Relaxed structures from a DFT study of these cases:
- an O vacancy with added N near the interface of amorphous HfO2 on amorphous In2O3
- an O vacancy near the interface of amorphous HfO2 on amorphous In2O3

They can include metastable forms and reference structures, such as a clean host or a free molecule. Learned potentials proposed many of the starting structures, and made any amorphous part.

A periodic cell (Hf40In52NO157, net moment 1 μB), relaxed in r2SCAN:
250
Lattice="11 0 0 0 11 0 0 0 26.2338" pbc="T T T"
O 10.886 9.502 0.018
Hf 7.717 8.169 0.202
O 5.852 9.487 0.246
Hf 5.578 5.498 0.327
O 9.524 7.154 0.251
O 0.001 4.596 0.42
O 3.901 6.482 0.54
In 9.843 0.249 0.621
O 1.073 0.833 0.579
In 1.818 5.722 0.564
O 7.735 0.891 0.744
O 2.722 3.697 0.998
O 2.812 9.668 1.127
In 5.732 0.356 1.386
In 0.769 2.926 1.43
In 4.359 8.309 1.457
O 3.778 1.279 1.593
O 6.508 7.224 1.663
O 8.673 9.347 1.663
O 9.913 1.995 1.887
In 10.716 8.325 1.906
In 7.93 2.864 2.042
O 5.57 4.619 2.102
O 1.495 7.234 2.098
In 2.13 0.142 2.458
O 6.096 2.025 2.64
In 4.185 3.071 2.699
O 1.005 4.738 2.918
O 8.238 4.711 3.051
O 0.208 10.168 3.081
O 5.625 10.137 3.19
O 1.371 1.94 3.299
In 7.484 9.136 3.32
O 4.264 7.471 3.422
In 6.473 5.933 3.463
In 10.142 5.322 3.62
O 9.979 7.44 3.729
In 2.359 6.419 3.799
In 10.285 1.399 3.908
O 8.248 1.962 4.075
O 3.493 4.493 4.184
In 6.337 0.911 4.549
O 7.119 7.565 4.531
O 2.691 10.516 4.488
O 4.335 1.97 4.633
In 1.564 3.586 4.676
O 10.415 3.394 4.767
In 4.249 9.004 4.891
O 7.903 10.395 4.917
In 0.807 9.566 5.056
O 2.251 8.013 5.304
O 6.403 4.968 5.405
In 8.284 3.555 5.491
O 1.264 5.565 5.583
O 10.701 0.433 5.685
O 9.22 5.467 5.681
In 8.93 7.495 5.653
In 4.796 3.666 5.816
In 3.198 0.832 6.108
O 5.112 10.652 6.143
O 6.685 2.345 6.2
O 1.826 2.523 6.445
O 10.367 8.842 6.468
O 4.627 7.863 6.685
In 8.986 10.501 6.652
In 10.746 4.91 7.021
In 2.616 6.679 7.011
O 4.161 5.136 7.237
In 6.024 6.267 7.151
O 7.586 7.829 7.221
O 9.641 3.06 7.429
In 0.314 1.532 7.518
O 4.204 2.268 7.454
O 1.869 10.839 7.546
In 5.987 1.258 7.819
In 5.761 9.221 7.944
O 7.405 10.68 8.064
O 1.538 4.957 8.16
O 10.089 6.405 8.344
O 10.118 0.038 8.387
In 2.946 3.541 8.511
O 7.261 5.052 8.535
O 1.691 7.632 8.592
In 0.344 9.189 8.575
O 4.684 10.833 8.963
In 8.268 7.064 9.125
O 5.976 7.505 9.162
O 1.489 2.097 9.349
In 8.667 3.401 9.312
In 2.649 0.262 9.533
O 6.583 2.238 9.559
O 9.543 8.803 9.712
In 0.706 6.004 9.757
O 10.396 4.32 10.05
In 8.622 10.74 9.995
In 5.982 4.425 10.124
O 3.999 4.112 10.175
O 1.348 9.918 10.389
O 9.338 1.729 10.616
In 5.573 0.674 10.794
O 6.689 9.881 10.789
In 0.35 2.834 11.065
O 7.738 4.096 11.144
O 8.018 7.119 11.24
In 5.763 7.844 11.239
O 3.593 0.998 11.29
O 3.601 7.392 11.289
O 1.657 4.71 11.533
O 0.482 7.154 11.465
O 5.773 5.765 11.787
In 9.706 8.274 11.827
In 3.663 5.382 11.943
In 2.024 8.604 11.854
O 8.983 10.265 12.101
In 8.197 2.482 12.359
O 6.644 1.109 12.478
O 0.958 1.794 12.796
In 7.949 5.595 12.773
In 3.079 2.154 12.938
N 9.781 4.079 12.856
In 0.284 5.564 12.994
O 4.353 3.704 13.143
O 5.835 8.642 13.207
In 7.142 10.225 13.247
O 0.295 9.132 13.286
O 9.568 6.993 13.525
O 3.15 9.095 13.541
In 10.271 10.89 13.606
O 9.283 1.667 14.006
O 7.11 3.44 14.082
O 4.061 6.112 14.219
O 1.47 4.096 14.314
O 3.64 1.026 14.582
O 6.91 5.963 14.584
Hf 0.142 2.696 14.666
O 0.905 6.586 14.716
Hf 4.512 8.139 14.746
O 8.856 9.465 14.739
Hf 5.395 4.384 14.767
In 2.228 10.446 14.782
O 6.903 0.408 15.15
Hf 10.492 8.021 15.13
O 0.52 0.6 15.166
Hf 7.913 2.296 15.591
O 9.647 3.739 15.597
Hf 2.465 5.562 15.558
O 6.201 8.446 15.82
O 1.195 8.918 15.77
O 3.579 3.888 15.932
O 3.866 9.808 16.077
Hf 4.913 0.676 16.184
O 5.892 2.672 16.257
O 9.326 6.621 16.316
Hf 7.194 6.877 16.404
O 3.353 7.252 16.362
Hf 8.104 10.193 16.545
O 9.13 0.96 16.581
O 0.853 2.498 16.621
O 5.696 5.437 16.673
O 10.122 9.65 17.032
Hf 9.409 4.794 17.29
Hf 0.072 0.75 17.428
O 1.733 5.117 17.385
Hf 2.289 8.591 17.412
O 8.03 3.309 17.453
O 6.226 10.753 17.468
O 3.667 1.24 17.623
Hf 2.561 3.165 17.65
O 7.908 8.44 17.732
O 1.581 10.478 17.907
Hf 6.224 4.062 17.972
O 0.664 7.555 18.146
O 7.658 5.681 18.219
O 4.387 3.521 18.55
O 10.605 4.493 18.799
Hf 9.932 8.671 18.819
O 8.426 10.472 18.838
O 1.498 1.721 18.96
O 10.084 1.585 19.056
Hf 6.551 9.728 19.131
O 3.212 9.089 19.223
Hf 2.937 0.211 19.384
Hf 1.208 5.873 19.379
O 5.858 7.877 19.37
O 2.125 3.939 19.644
O 3.151 6.307 19.584
O 9.072 7.217 19.903
O 4.977 10.801 19.905
Hf 0.242 2.965 20.137
O 6.148 4.508 20.066
Hf 7.162 6.436 20.201
O 10.489 9.937 20.258
Hf 8.931 0.646 20.445
Hf 4.093 3.721 20.523
Hf 4.041 7.7 20.522
O 7.204 1.836 20.61
O 0.522 7.458 20.665
O 3.667 1.759 20.794
O 7.169 10.269 21.078
O 0.29 4.95 21.194
O 1.934 10.787 21.211
O 9.582 2.529 21.349
O 8.433 5.17 21.298
O 5.5 6.675 21.51
Hf 5.626 0.821 21.55
Hf 0.858 9.135 21.739
Hf 7.456 3.525 21.838
Hf 9.905 6.566 21.841
O 1.091 2.505 22.001
O 3.197 4.757 21.993
O 7.812 7.63 21.99
O 2.799 8.092 22.051
O 5.376 2.898 22.152
O 9.324 0.155 22.385
O 10.024 8.558 22.646
O 4.26 10.954 22.732
Hf 2.47 1.091 22.829
Hf 8.051 9.585 22.885
Hf 1.318 4.475 23.03
O 6.474 4.804 23.217
O 0.649 6.486 23.229
Hf 10.234 1.82 23.291
Hf 6.512 6.821 23.378
O 6.788 0.346 23.527
O 8.208 2.79 23.514
Hf 4.449 4.42 23.619
O 6.174 8.85 23.646
O 0.81 0.624 23.816
O 3.002 2.843 23.824
O 1.173 9.063 23.823
O 9.201 6.311 23.891
O 10.751 3.691 24.014
O 4.58 6.456 23.972
Hf 2.644 7.333 24.01
O 2.506 5.253 24.52
Hf 5.04 10.324 24.536
Hf 10.486 7.895 24.684
O 8.598 9.043 24.804
O 3.139 0.44 24.873
O 3.545 8.93 24.91
O 9.369 1.149 25.027
Hf 7.441 1.794 25.108
In 9.406 4.797 25.351
O 6.898 6.575 25.429
O 4.983 3.901 25.513
O 5.49 1.151 25.588
O 1.302 7.411 25.616
Hf 1.805 10.083 25.58
In 3.546 2.254 25.88
O 7.845 3.623 26.193

A periodic cell (Hf40In52NO157, net moment 1 μB), relaxed in r2SCAN:
250
Lattice="11 0 0 0 11 0 0 0 26.2338" pbc="T T T"
O 10.898 9.519 0.025
O 9.53 7.167 0.231
Hf 7.718 8.226 0.192
O 5.887 9.521 0.205
Hf 5.527 5.546 0.309
O 0.034 4.628 0.414
In 9.862 0.274 0.612
O 1.093 0.848 0.581
In 1.823 5.78 0.612
O 3.895 6.566 0.613
O 7.754 0.912 0.742
O 2.743 3.736 1.003
O 2.853 9.68 1.137
In 5.751 0.383 1.365
In 0.791 2.954 1.428
O 3.795 1.309 1.591
In 4.437 8.382 1.579
O 6.527 7.33 1.734
O 8.687 9.349 1.668
O 9.93 2.024 1.876
In 10.697 8.347 1.932
In 7.95 2.901 2.031
O 5.598 4.654 2.075
O 1.477 7.269 2.157
In 2.152 0.157 2.461
O 6.116 2.047 2.634
In 4.203 3.115 2.686
O 1.024 4.755 2.925
O 8.297 4.789 2.923
O 5.604 10.08 3.087
O 0.223 10.18 3.079
O 1.384 1.954 3.293
In 7.455 9.065 3.304
In 6.545 5.921 3.449
O 4.278 7.494 3.518
In 10.162 5.323 3.643
In 2.385 6.443 3.838
O 9.958 7.444 3.759
In 10.297 1.424 3.89
O 8.267 2.036 4.075
O 3.521 4.525 4.187
In 6.347 0.924 4.504
O 2.691 10.508 4.483
O 4.32 2.007 4.599
O 7.116 7.54 4.614
In 1.609 3.595 4.67
O 10.461 3.402 4.798
O 7.935 10.434 4.786
In 4.27 9.009 5.002
In 0.827 9.568 5.05
O 6.442 4.888 5.35
O 2.281 8.025 5.385
In 8.317 3.508 5.593
O 1.295 5.567 5.606
O 10.72 0.443 5.655
O 9.229 5.435 5.704
In 8.951 7.465 5.705
In 4.825 3.617 5.832
O 5.103 10.748 6.009
In 3.202 0.847 6.079
O 6.706 2.28 6.23
O 1.869 2.532 6.45
O 10.365 8.852 6.453
In 8.992 10.512 6.551
O 4.687 7.892 6.822
In 10.794 4.857 7.022
In 6.072 6.207 7.033
In 2.646 6.673 7.061
O 4.205 5.116 7.215
O 7.587 7.679 7.322
O 9.667 3.01 7.427
In 0.336 1.515 7.496
O 4.269 2.221 7.508
O 1.84 10.83 7.516
In 5.992 1.023 7.732
O 7.392 10.417 7.874
O 1.599 4.938 8.178
O 10.219 6.475 8.242
O 10.076 0.049 8.342
In 5.848 8.982 8.297
O 7.365 4.899 8.391
In 3.013 3.518 8.542
O 1.738 7.659 8.644
In 0.297 9.153 8.561
O 4.614 10.72 8.905
In 8.395 6.899 9.111
O 1.509 2.103 9.339
In 8.601 3.247 9.297
O 5.902 7.027 9.278
In 2.612 0.228 9.495
O 7.047 1.526 9.51
In 0.736 5.997 9.744
O 9.497 8.794 9.681
O 10.304 4.356 9.944
In 8.541 10.786 9.869
In 5.985 4.91 10.014
O 4.114 4.141 10.171
O 6.546 9.56 10.389
O 1.288 9.93 10.406
In 5.568 0.428 10.756
O 9.491 1.672 10.758
In 0.311 2.904 11
O 7.521 3.92 11
O 3.616 0.932 11.237
O 8.045 6.973 11.184
O 3.589 7.341 11.34
In 5.753 7.783 11.342
O 0.447 7.146 11.445
O 1.621 4.695 11.474
In 9.649 8.262 11.776
In 1.99 8.579 11.842
In 3.636 5.32 11.963
O 5.788 5.757 11.971
O 8.858 10.225 12.038
In 8.072 2.41 12.299
O 6.613 0.902 12.434
O 0.942 1.787 12.721
N 9.689 4.101 12.697
In 7.924 5.507 12.784
In 3.114 2.061 12.886
In 0.223 5.552 12.964
In 10.469 0.134 13.088
O 4.271 3.683 13.175
O 5.802 8.734 13.216
O 0.207 9.21 13.211
O 9.526 7.006 13.487
O 3.08 9.119 13.532
In 7.236 10.188 13.476
O 9.258 1.663 13.928
O 7.059 3.43 14.002
O 4.032 6.116 14.225
O 1.386 4.104 14.281
O 3.615 1.014 14.581
O 6.944 5.938 14.618
O 0.896 6.635 14.616
Hf 0.108 2.671 14.682
Hf 5.358 4.413 14.766
Hf 4.441 8.155 14.75
In 2.159 10.453 14.804
O 8.734 9.361 14.858
O 0.451 0.596 15.043
Hf 10.431 8.066 15.045
O 6.904 0.471 15.196
Hf 2.398 5.58 15.53
Hf 7.902 2.348 15.553
O 9.63 3.769 15.556
O 6.091 8.419 15.84
O 1.118 8.918 15.775
O 3.535 3.923 15.924
O 3.814 9.825 16.078
Hf 4.884 0.697 16.19
O 5.872 2.726 16.221
O 9.346 6.66 16.303
O 3.278 7.269 16.336
Hf 7.187 6.922 16.397
O 9.137 1.059 16.565
O 0.858 2.486 16.587
Hf 8.131 10.281 16.608
O 5.665 5.481 16.668
O 10.131 9.793 17.124
Hf 9.403 4.835 17.267
Hf 0.052 0.77 17.441
O 8.008 3.364 17.41
O 1.668 5.138 17.36
Hf 2.253 8.62 17.411
O 6.19 10.755 17.462
O 3.666 1.283 17.623
Hf 2.543 3.198 17.645
O 7.915 8.488 17.73
O 1.611 10.526 17.866
Hf 6.207 4.112 17.957
O 7.652 5.723 18.202
O 0.641 7.591 18.171
O 4.367 3.567 18.537
O 10.574 4.515 18.797
Hf 9.928 8.692 18.835
O 8.37 10.542 18.847
O 1.485 1.749 18.954
O 10.077 1.602 19.061
Hf 6.521 9.752 19.138
O 3.187 9.107 19.225
Hf 2.924 0.235 19.385
Hf 1.18 5.9 19.386
O 5.843 7.893 19.371
O 2.106 3.972 19.633
O 3.128 6.33 19.576
O 9.061 7.236 19.907
O 4.956 10.826 19.907
Hf 0.229 2.994 20.139
O 6.133 4.545 20.053
Hf 7.15 6.463 20.205
O 10.47 9.962 20.262
Hf 8.909 0.683 20.453
Hf 4.08 3.752 20.516
Hf 4.027 7.713 20.523
O 7.186 1.868 20.608
O 0.51 7.484 20.682
O 3.656 1.79 20.783
O 7.147 10.294 21.083
O 0.279 4.981 21.194
O 1.924 10.813 21.205
O 9.569 2.562 21.343
O 8.416 5.197 21.303
O 5.492 6.703 21.529
Hf 5.612 0.849 21.553
Hf 7.444 3.551 21.839
Hf 0.851 9.163 21.751
Hf 9.886 6.596 21.852
O 1.083 2.541 22
O 3.188 4.787 21.989
O 7.806 7.659 21.985
O 5.361 2.931 22.145
O 2.79 8.104 22.055
O 9.312 0.186 22.384
O 10.018 8.588 22.651
O 4.249 10.98 22.729
Hf 2.46 1.117 22.834
Hf 8.043 9.615 22.884
Hf 1.304 4.506 23.04
O 6.472 4.821 23.229
Hf 10.227 1.853 23.288
O 0.617 6.506 23.257
Hf 6.537 6.834 23.395
O 6.777 0.364 23.519
O 8.196 2.793 23.496
Hf 4.441 4.446 23.616
O 6.183 8.863 23.651
O 0.799 0.65 23.798
O 2.994 2.868 23.828
O 1.176 9.085 23.828
O 9.151 6.35 23.888
O 10.73 3.728 24.014
O 4.6 6.472 24.02
Hf 2.652 7.358 24.019
O 2.509 5.284 24.514
Hf 5.046 10.345 24.534
Hf 10.49 7.929 24.689
O 8.611 9.088 24.807
O 3.134 0.457 24.876
O 3.556 8.954 24.891
O 9.377 1.172 25.021
Hf 7.451 1.822 25.109
In 9.414 4.862 25.382
O 4.969 3.936 25.515
O 6.891 6.61 25.47
O 5.494 1.185 25.579
O 1.322 7.452 25.629
Hf 1.831 10.078 25.607
In 3.544 2.273 25.883
O 7.872 3.631 26.172

A periodic cell (Hf40In52NO157, net moment 1 μB), relaxed in r2SCAN:
250
Lattice="11 0 0 0 11 0 0 0 26.2338" pbc="T T T"
O 10.885 9.494 0.01
Hf 7.72 8.143 0.209
Hf 5.571 5.493 0.321
O 9.527 7.153 0.264
O 5.84 9.474 0.255
O 10.986 4.58 0.409
O 3.885 6.462 0.527
In 9.837 0.235 0.631
O 1.066 0.838 0.567
In 1.804 5.702 0.575
O 7.733 0.873 0.744
O 2.718 3.685 0.991
O 2.792 9.681 1.113
In 5.729 0.35 1.387
In 0.761 2.914 1.411
In 4.32 8.3 1.417
O 3.78 1.278 1.591
O 6.495 7.197 1.639
O 8.665 9.342 1.665
O 9.902 1.99 1.888
In 10.722 8.328 1.895
In 7.926 2.872 2.039
O 5.574 4.614 2.098
O 1.508 7.25 2.079
In 2.121 0.153 2.448
O 6.098 2.024 2.636
In 4.186 3.075 2.694
O 1.01 4.756 2.894
O 8.248 4.731 3.02
O 0.197 10.186 3.062
O 5.618 10.168 3.218
O 1.367 1.955 3.286
In 7.479 9.18 3.326
In 6.488 5.94 3.447
O 4.254 7.499 3.393
In 10.147 5.336 3.606
O 10.021 7.457 3.734
In 2.358 6.44 3.785
In 10.282 1.427 3.911
O 8.243 1.998 4.088
O 3.498 4.512 4.171
O 7.145 7.579 4.498
O 2.676 10.556 4.493
In 6.335 0.947 4.564
O 4.343 1.995 4.642
In 1.57 3.605 4.657
O 10.424 3.42 4.761
In 4.23 9.042 4.849
O 7.892 10.428 4.932
In 0.788 9.585 5.034
O 2.236 8.043 5.277
O 6.41 5.003 5.406
In 8.292 3.58 5.511
O 1.271 5.587 5.563
In 8.945 7.521 5.636
O 10.702 0.46 5.684
O 9.224 5.492 5.665
In 4.794 3.708 5.811
In 3.196 0.863 6.127
O 6.685 2.38 6.218
O 5.092 10.678 6.158
O 1.827 2.547 6.429
O 10.362 8.879 6.466
O 4.612 7.904 6.637
In 8.983 10.535 6.662
In 10.754 4.941 7.004
In 2.617 6.723 6.988
In 6.016 6.331 7.14
O 4.17 5.188 7.23
O 7.581 7.884 7.183
O 9.628 3.109 7.425
In 0.317 1.579 7.514
O 4.205 2.326 7.458
O 1.877 10.881 7.589
In 5.998 1.357 7.877
In 5.714 9.322 7.877
O 1.555 5.002 8.134
O 7.396 10.752 8.076
O 10.07 6.42 8.332
O 10.118 0.097 8.384
In 2.966 3.601 8.532
O 7.267 5.139 8.577
O 1.68 7.677 8.565
In 0.373 9.268 8.57
O 4.697 10.943 9.007
In 8.262 7.161 9.083
O 5.938 7.635 9.107
O 1.5 2.146 9.338
In 8.684 3.502 9.334
In 2.66 0.331 9.588
O 6.599 2.374 9.603
In 0.709 6.045 9.722
O 9.555 8.86 9.677
O 10.449 4.337 10.017
In 8.615 10.806 9.989
O 4.023 4.195 10.179
In 6.013 4.486 10.166
O 1.356 9.964 10.414
O 9.311 1.803 10.592
In 5.555 0.829 10.868
O 6.648 10.009 10.851
In 0.357 2.823 11.051
O 7.926 7.297 11.175
O 3.553 7.427 11.242
In 5.665 7.997 11.162
O 3.572 1.137 11.34
O 7.798 4.26 11.271
O 0.451 7.158 11.44
O 1.665 4.719 11.542
O 5.728 5.902 11.731
In 9.687 8.292 11.797
In 1.99 8.612 11.864
In 3.65 5.42 11.968
O 9.02 10.299 12.05
In 8.283 2.584 12.412
O 6.718 1.212 12.499
In 7.681 5.86 12.732
O 0.924 1.664 12.751
In 0.204 5.551 12.936
In 3.018 2.272 13.045
N 10.139 3.755 12.961
O 4.465 3.708 13.116
O 5.84 8.658 13.187
In 7.157 10.269 13.191
O 0.239 9.049 13.287
O 9.475 6.883 13.435
O 3.145 9.068 13.545
In 10.318 10.884 13.552
O 9.244 1.576 14.05
O 7.208 3.496 14.177
O 3.987 6.097 14.166
O 1.658 3.915 14.252
O 3.647 1.025 14.596
Hf 0.157 2.662 14.611
O 6.725 6.029 14.577
O 8.819 9.418 14.643
O 0.792 6.436 14.746
Hf 4.541 8.105 14.723
Hf 5.411 4.331 14.801
In 2.253 10.431 14.799
O 6.887 0.357 15.144
Hf 10.456 8.01 15.134
O 0.527 0.559 15.164
Hf 2.449 5.511 15.525
Hf 7.941 2.218 15.619
O 9.692 3.65 15.654
O 1.21 8.841 15.717
O 6.232 8.453 15.816
O 3.619 3.873 15.953
O 3.877 9.762 16.071
Hf 4.927 0.637 16.188
O 5.907 2.613 16.265
O 9.233 6.543 16.266
O 3.362 7.197 16.34
Hf 7.159 6.84 16.45
Hf 8.075 10.08 16.488
O 9.145 0.829 16.599
O 0.895 2.473 16.637
O 5.712 5.371 16.712
O 10.034 9.338 16.885
Hf 9.407 4.746 17.292
Hf 0.102 0.788 17.415
O 1.753 5.076 17.376
Hf 2.281 8.536 17.383
O 8.051 3.24 17.482
O 6.25 10.731 17.482
O 3.661 1.177 17.626
Hf 2.585 3.14 17.655
O 7.831 8.374 17.771
O 1.518 10.423 17.883
Hf 6.25 3.994 18.004
O 0.673 7.497 18.132
O 7.662 5.623 18.25
O 4.416 3.439 18.568
O 10.619 4.464 18.795
Hf 9.923 8.622 18.806
O 8.492 10.384 18.813
O 10.085 1.571 19.046
O 1.506 1.679 18.972
Hf 6.578 9.679 19.123
O 3.18 9.048 19.201
Hf 2.932 0.16 19.374
Hf 1.221 5.836 19.37
O 5.843 7.843 19.378
O 2.141 3.902 19.641
O 3.162 6.273 19.581
O 9.077 7.186 19.9
O 4.972 10.723 19.914
Hf 0.248 2.936 20.139
O 6.149 4.469 20.088
Hf 7.157 6.402 20.212
O 10.511 9.897 20.245
Hf 8.953 0.596 20.428
Hf 4.104 3.67 20.533
Hf 4.039 7.677 20.515
O 7.216 1.793 20.594
O 0.527 7.415 20.657
O 3.677 1.704 20.791
O 7.199 10.236 21.056
O 0.298 4.91 21.192
O 1.941 10.748 21.214
O 9.592 2.485 21.348
O 8.441 5.132 21.294
Hf 5.635 0.773 21.537
O 5.493 6.649 21.514
Hf 0.86 9.095 21.729
Hf 7.463 3.483 21.831
Hf 9.915 6.526 21.837
O 1.1 2.465 21.998
O 3.207 4.72 21.989
O 7.814 7.593 21.987
O 2.8 8.059 22.054
O 5.386 2.848 22.153
O 9.34 0.115 22.374
O 10.026 8.519 22.638
O 4.269 10.92 22.731
Hf 2.484 1.058 22.821
Hf 8.059 9.552 22.88
Hf 1.329 4.441 23.027
O 6.476 4.774 23.205
O 0.654 6.451 23.221
Hf 10.244 1.778 23.287
Hf 6.511 6.793 23.377
O 6.797 0.312 23.515
O 8.222 2.765 23.513
Hf 4.455 4.394 23.619
O 6.174 8.824 23.64
O 0.827 0.589 23.826
O 3.006 2.817 23.817
O 1.169 9.031 23.82
O 9.21 6.277 23.892
O 10.764 3.648 24.01
O 4.584 6.428 23.983
Hf 2.641 7.305 24.014
O 2.511 5.224 24.513
Hf 5.043 10.298 24.536
Hf 10.484 7.865 24.683
O 8.594 9.01 24.797
O 3.152 0.425 24.867
O 3.538 8.909 24.916
O 9.372 1.11 25.021
Hf 7.446 1.762 25.102
In 9.404 4.744 25.323
O 6.907 6.55 25.422
O 4.987 3.881 25.515
O 5.496 1.128 25.579
O 1.289 7.372 25.61
Hf 1.792 10.087 25.554
In 3.549 2.241 25.876
O 7.848 3.588 26.181

A periodic cell (Hf40In52NO157, net moment 1 μB), relaxed in r2SCAN:
250
Lattice="11 0 0 0 11 0 0 0 26.2338" pbc="T T T"
O 10.903 9.521 0.021
Hf 7.722 8.214 0.201
O 5.88 9.525 0.211
Hf 5.514 5.568 0.306
O 9.53 7.183 0.252
O 0.01 4.622 0.406
In 9.856 0.271 0.615
O 1.088 0.854 0.573
In 1.799 5.773 0.643
O 3.87 6.575 0.596
O 7.748 0.913 0.736
O 2.729 3.737 0.994
O 2.843 9.693 1.13
In 5.744 0.397 1.363
In 0.777 2.95 1.417
O 3.787 1.316 1.578
In 4.42 8.387 1.558
O 6.504 7.316 1.701
O 8.687 9.38 1.659
O 9.924 2.022 1.873
In 10.703 8.371 1.932
In 7.944 2.9 2.029
O 5.571 4.683 2.076
O 1.481 7.295 2.16
In 2.148 0.168 2.458
O 6.102 2.071 2.621
In 4.189 3.13 2.671
O 1.004 4.776 2.893
O 8.233 4.744 3.055
O 5.623 10.125 3.106
O 0.22 10.199 3.094
O 1.375 1.967 3.289
In 7.484 9.133 3.312
In 6.468 5.976 3.466
O 4.289 7.514 3.507
In 10.144 5.354 3.62
O 9.927 7.464 3.728
In 2.38 6.476 3.842
In 10.293 1.426 3.895
O 8.258 1.995 4.053
O 3.493 4.564 4.166
In 6.329 0.949 4.508
O 2.705 10.523 4.472
O 4.295 2.053 4.578
O 7.103 7.599 4.578
In 1.581 3.622 4.651
O 10.429 3.428 4.759
O 7.913 10.433 4.865
In 4.293 9.039 5.001
In 0.837 9.601 5.077
O 6.398 5.006 5.396
O 2.286 8.047 5.38
In 8.274 3.58 5.471
O 1.263 5.594 5.58
O 10.702 0.45 5.669
O 9.218 5.476 5.692
In 8.918 7.5 5.681
In 4.794 3.701 5.797
O 5.122 10.799 6.027
In 3.192 0.884 6.055
O 6.671 2.383 6.163
O 1.81 2.551 6.43
O 10.37 8.847 6.456
In 8.99 10.517 6.606
O 4.686 7.97 6.822
In 10.759 4.87 6.997
In 2.623 6.691 7.049
In 6.024 6.281 7.146
O 4.161 5.17 7.221
O 7.606 7.802 7.304
O 4.207 2.296 7.42
O 9.655 3.018 7.407
In 0.32 1.513 7.505
O 1.865 10.844 7.491
In 5.962 1.207 7.728
O 7.426 10.683 8.002
O 1.547 4.94 8.15
O 10.132 6.386 8.32
In 5.88 9.136 8.258
O 10.13 10.997 8.373
In 2.942 3.518 8.501
O 7.308 4.954 8.485
O 1.701 7.617 8.64
In 0.317 9.138 8.562
O 4.639 10.821 8.884
In 8.303 6.927 9.14
O 5.968 7.23 9.219
O 1.487 2.072 9.344
In 8.647 3.304 9.277
In 2.626 0.226 9.492
O 6.581 2.153 9.506
O 9.538 8.742 9.714
In 0.706 5.953 9.756
O 10.367 4.275 10.019
In 8.625 10.681 9.951
In 5.992 4.424 10.075
O 4.016 4.078 10.16
O 6.613 9.71 10.417
O 1.334 9.89 10.378
O 9.338 1.651 10.615
In 5.58 0.577 10.715
In 0.327 2.803 11.055
O 7.721 4.011 11.114
O 8.027 7.029 11.247
O 3.607 0.916 11.26
O 3.615 7.333 11.317
In 5.788 7.728 11.27
O 1.648 4.656 11.507
O 0.486 7.108 11.464
O 5.781 5.667 11.839
In 9.699 8.219 11.813
In 2.03 8.566 11.826
In 3.657 5.313 11.93
O 8.895 10.18 12.092
In 8.153 2.396 12.325
O 6.66 0.934 12.404
O 0.953 1.747 12.781
N 9.78 4.026 12.809
In 7.961 5.493 12.774
In 3.094 2.069 12.896
In 0.284 5.515 12.98
O 4.313 3.655 13.156
O 5.823 8.655 13.163
O 0.275 9.111 13.251
In 7.173 10.169 13.407
O 9.567 6.951 13.52
O 3.125 9.073 13.534
In 10.285 10.884 13.521
O 9.27 1.632 13.978
O 7.089 3.387 14.026
O 4.076 6.087 14.221
O 1.448 4.078 14.313
O 3.64 0.993 14.578
O 6.951 5.907 14.594
Hf 0.141 2.662 14.661
O 0.93 6.58 14.668
Hf 4.49 8.12 14.733
Hf 5.387 4.364 14.753
O 8.876 9.46 14.78
In 2.213 10.424 14.788
O 0.502 0.572 15.144
Hf 10.497 7.981 15.09
O 6.913 0.415 15.171
Hf 2.463 5.543 15.548
Hf 7.919 2.306 15.579
O 9.642 3.727 15.574
O 6.196 8.423 15.768
O 1.168 8.899 15.775
O 3.578 3.877 15.928
O 3.861 9.792 16.074
Hf 4.906 0.669 16.189
O 5.896 2.678 16.238
O 9.345 6.614 16.305
O 3.34 7.247 16.34
Hf 7.203 6.875 16.391
O 9.14 0.996 16.581
O 0.865 2.482 16.603
Hf 8.139 10.221 16.591
O 5.691 5.444 16.662
O 10.147 9.727 17.109
Hf 9.413 4.789 17.279
Hf 0.079 0.741 17.438
O 8.026 3.318 17.439
O 1.729 5.114 17.375
Hf 2.295 8.59 17.411
O 6.22 10.732 17.461
O 3.678 1.244 17.623
Hf 2.561 3.16 17.649
O 7.926 8.443 17.713
O 1.621 10.485 17.886
Hf 6.223 4.077 17.964
O 7.666 5.687 18.208
O 0.672 7.556 18.15
O 4.389 3.527 18.544
O 10.605 4.493 18.791
Hf 9.962 8.667 18.844
O 8.401 10.49 18.846
O 1.502 1.717 18.958
O 10.09 1.585 19.056
Hf 6.541 9.728 19.14
O 3.217 9.082 19.228
Hf 2.943 0.207 19.391
Hf 1.208 5.873 19.38
O 5.858 7.872 19.372
O 2.126 3.941 19.637
O 3.152 6.307 19.583
O 9.069 7.221 19.905
O 4.979 10.809 19.904
Hf 0.246 2.969 20.137
O 6.148 4.522 20.058
Hf 7.163 6.441 20.206
O 10.495 9.949 20.265
Hf 8.927 0.659 20.444
Hf 4.098 3.725 20.52
Hf 4.042 7.692 20.536
O 7.205 1.847 20.605
O 0.515 7.475 20.66
O 3.669 1.764 20.792
O 7.165 10.275 21.08
O 0.297 4.964 21.186
O 1.942 10.786 21.21
O 9.585 2.541 21.342
O 8.435 5.178 21.301
O 5.507 6.684 21.532
Hf 5.632 0.828 21.556
Hf 7.46 3.532 21.837
Hf 9.902 6.579 21.847
Hf 0.866 9.141 21.756
O 1.097 2.516 21.996
O 3.208 4.771 21.984
O 7.82 7.64 21.986
O 5.381 2.908 22.147
O 2.797 8.08 22.063
O 9.325 0.168 22.379
O 10.028 8.571 22.65
O 4.263 10.959 22.726
Hf 2.479 1.101 22.828
Hf 8.055 9.599 22.883
Hf 1.323 4.491 23.031
O 6.484 4.809 23.223
O 0.629 6.491 23.243
Hf 10.243 1.829 23.284
Hf 6.55 6.823 23.398
O 6.79 0.355 23.513
O 8.218 2.794 23.502
Hf 4.455 4.438 23.617
O 6.187 8.854 23.645
O 0.817 0.628 23.8
O 3.006 2.858 23.819
O 1.18 9.064 23.836
O 9.166 6.333 23.89
O 10.753 3.704 24.006
O 4.614 6.462 24.03
Hf 2.655 7.341 24.036
O 2.522 5.269 24.501
Hf 5.052 10.333 24.536
Hf 10.491 7.913 24.697
O 8.61 9.07 24.804
O 3.147 0.457 24.869
O 3.554 8.95 24.899
O 9.382 1.153 25.015
Hf 7.456 1.81 25.104
In 9.414 4.817 25.345
O 4.974 3.938 25.521
O 6.904 6.6 25.462
O 5.498 1.183 25.567
O 1.307 7.416 25.631
Hf 1.827 10.094 25.592
In 3.548 2.277 25.875
O 7.879 3.619 26.175
